Relaxed crystal structures

Pd3Se4 (Cmcm), relaxed in r2SCAN:
{"group": "Cmcm", "cell": {"a": 3.643, "b": 25.954, "c": 7.363}, "sites": [["Pd", "4c", 0, -0.0007, 0.25], ["Pd", "8f", 0, 0.6235, 0.0509], ["Se", "8f", 0, 0.0625, 0.0044], ["Se", "8f", 0, 0.1871, 0.0844]]}

Ti3Se4 (C2/m), relaxed in r2SCAN:
{"group": "I2/m", "cell": {"a": 6.459, "b": 3.614, "c": 12.09, "beta": 90.69}, "sites": [["Ti", "2a", 0, 0, 0], ["Ti", "4i", 0.9579, 0, 0.2523], ["Se", "4i", 0.3364, 0, 0.3656], ["Se", "4i", 0.339, 0, 0.8867]]}
